Relaxed structures from a DFT study of the gas-phase ligand exchange TaF5 + SiH2I2 → TaF4I + SiH2FI

They can include metastable forms and fragments. Learned potentials proposed many of the starting structures.

The products' complex (5 F, 2 H, 2 I, 1 Si and 1 Ta atoms, singlet), relaxed in ωB97X-D3(BJ):
11
pbc="F F F"
Ta 0.235 -0.316 -1.607
F 1.697 -1.451 -1.355
F 1.311 1.117 -1.045
F 0.329 -0.104 -3.426
F 0.188 -0.599 0.667
F -0.897 -1.8 -1.497
I 0.936 -0.401 3.809
Si -0.286 0.389 1.913
H 0.124 1.751 1.557
H -1.725 0.162 2.096
I -1.912 1.252 -1.112

The reactants' complex (5 F, 2 H, 2 I, 1 Si and 1 Ta atoms, singlet), relaxed in ωB97X-D3(BJ):
11
pbc="F F F"
Ta -0.548 -0.773 -1.492
F 1.193 -0.094 -1.732
F -1.185 -0.437 -3.191
F 0.115 -2.513 -1.718
F -0.978 0.873 -0.647
F -2.124 -1.491 -0.761
I 0.509 -1.297 1.27
Si 0.603 1.104 1.783
H -0.774 1.561 2.02
H 1.303 1.753 0.666
I 1.887 1.313 3.803
